Relaxed structures from a DFT study of the aqueous cleavage of the Ge-Ge bond of Ge(GeH3)2F-GeH3 (a cluster model of germanium) by HF2⁻; 3 further explicit waters

They can include metastable forms and fragments. Learned potentials proposed many of the starting structures.

The reactants' complex (3 F, 4 Ge, 16 H and 3 O atoms, charge -1, singlet), relaxed in B3LYP-D4 in a continuum of water:
26
pbc="F F F"
F 0.208 -2.431 -0.937
Ge -0.515 -0.677 -0.889
Ge -1.491 -0.754 1.348
Ge -2.101 -0.843 -2.742
Ge 1.538 0.548 -1.397
F 1.405 2.151 2.385
F -0.056 3.103 0.911
O 2.42 -2.388 0.743
O -1.589 1.726 -0.739
O 1.885 -0.458 2.691
H -1.165 0.509 2.162
H -0.969 -1.993 2.102
H -3.024 -0.869 1.215
H -1.916 0.346 -3.707
H -1.875 -2.155 -3.521
H -3.549 -0.823 -2.213
H 2.448 -0.37 -2.24
H 2.302 0.975 -0.134
H 1.199 1.803 -2.227
H 0.678 2.611 1.648
H 1.137 -0.787 3.211
H 2.196 -1.668 1.374
H -1.012 2.249 -0.126
H -1.482 2.151 -1.603
H 1.646 -2.452 0.15
H 1.681 0.495 2.534

The products' complex (3 F, 4 Ge, 16 H and 3 O atoms, charge -1, singlet), relaxed in B3LYP-D4 in a continuum of water:
26
pbc="F F F"
F 0.848 2.807 -0.215
Ge -0.24 1.246 -0.241
Ge -1.235 1.565 1.964
Ge 1.506 -0.144 -1.239
Ge 2.299 -0.298 2.779
F -1.257 2.047 -1.534
F -1.589 -0.325 -0.457
O -1.555 -1.674 -2.742
O -1.146 -2.44 1.14
O -1.415 0.812 -4.045
H -1.015 0.301 2.812
H -0.61 2.778 2.678
H -2.748 1.796 1.781
H 2.859 0.189 -0.583
H 1.201 -1.641 -1.064
H 1.581 0.193 -2.742
H 1.778 -0.467 4.217
H 3.824 -0.511 2.757
H 1.968 1.114 2.272
H -1.3 -1.654 0.566
H -1.566 -1.213 -1.867
H -0.701 -2.131 -2.764
H -0.315 -2.241 1.597
H 1.631 -1.339 1.865
H -1.352 1.34 -3.227
H -1.451 -0.11 -3.708

An intermediate (3 F, 4 Ge, 16 H and 3 O atoms, charge -1, singlet), relaxed in B3LYP-D4 in a continuum of water:
26
pbc="F F F"
F -1.331 1.437 -3.356
Ge -0.881 0.525 -1.745
Ge 0.428 -1.275 -2.737
Ge -3.144 0.032 -0.988
Ge 0.301 2.369 -0.666
F -0.366 -0.632 0.201
F 2.684 -3.328 0.972
O 1.75 0.293 3.284
O 2.084 -0.997 0.88
O -0.85 0.556 2.47
H 0.451 -1.164 -4.278
H 1.884 -1.234 -2.229
H -0.173 -2.645 -2.36
H -3.352 -1.492 -0.864
H -4.201 0.585 -1.972
H -3.398 0.665 0.396
H -0.518 2.918 0.522
H 0.525 3.528 -1.664
H 1.673 1.915 -0.132
H 2.418 -2.338 0.942
H 1.764 -0.285 4.062
H 0.788 0.434 3.086
H 2.086 -0.583 1.779
H 1.141 -0.877 0.562
H -0.722 0.112 1.587
H -1.041 1.481 2.25

An intermediate (3 F, 4 Ge, 16 H and 3 O atoms, charge -1, singlet), relaxed in B3LYP-D4 in a continuum of water:
26
pbc="F F F"
F -3.37 -1.691 -0.133
Ge -1.998 -0.493 0.347
Ge -0.258 -2.198 0.551
Ge -2.611 1.295 -1.199
Ge 0.771 -0.331 -2.869
F -2.789 -0.217 1.956
F -0.559 0.965 1.14
O 1.397 1.459 -0.312
O 1.104 0.136 3.06
O 3.148 0.419 1.285
H 1.134 -1.62 0.269
H -0.567 -3.339 -0.434
H -0.312 -2.746 1.991
H -3.454 0.722 -2.353
H -1.357 1.985 -1.755
H -3.454 2.317 -0.409
H 1.563 -1.618 -3.375
H 0.395 0.22 -4.316
H -0.615 -1.076 -2.61
H 0.555 1.287 0.256
H 3.816 1.05 1.596
H 1.283 0.879 -1.191
H 1.085 0.763 3.799
H 0.417 0.458 2.428
H 2.512 0.308 2.04
H 2.165 1.065 0.237

An intermediate (3 F, 4 Ge, 16 H and 3 O atoms, charge -1, singlet), relaxed in B3LYP-D4 in a continuum of water:
26
pbc="F F F"
F 0.81 -1.058 1.648
Ge -0.355 -0.459 0.185
Ge -1.555 1.19 1.526
Ge -1.368 -2.64 -0.23
Ge 1.5 0.25 -1.239
F -1.507 2.726 -2.152
F 0.255 3.962 -1.311
O -1.797 0.234 -1.652
O 2.288 1.062 2.516
O 2.397 -3.103 0.799
H -1.381 0.866 3.023
H -3.056 1.16 1.175
H -1.009 2.605 1.255
H -0.77 -3.267 -1.505
H -1.105 -3.581 0.962
H -2.89 -2.485 -0.423
H 2.496 -0.92 -1.387
H 1.012 0.668 -2.638
H 2.242 1.436 -0.589
H -0.542 3.393 -1.689
H -1.69 1.214 -1.845
H -2.727 0.121 -1.402
H 2.479 1.522 1.685
H 1.771 0.277 2.236
H 1.837 -2.371 1.136
H 2.665 -2.801 -0.082
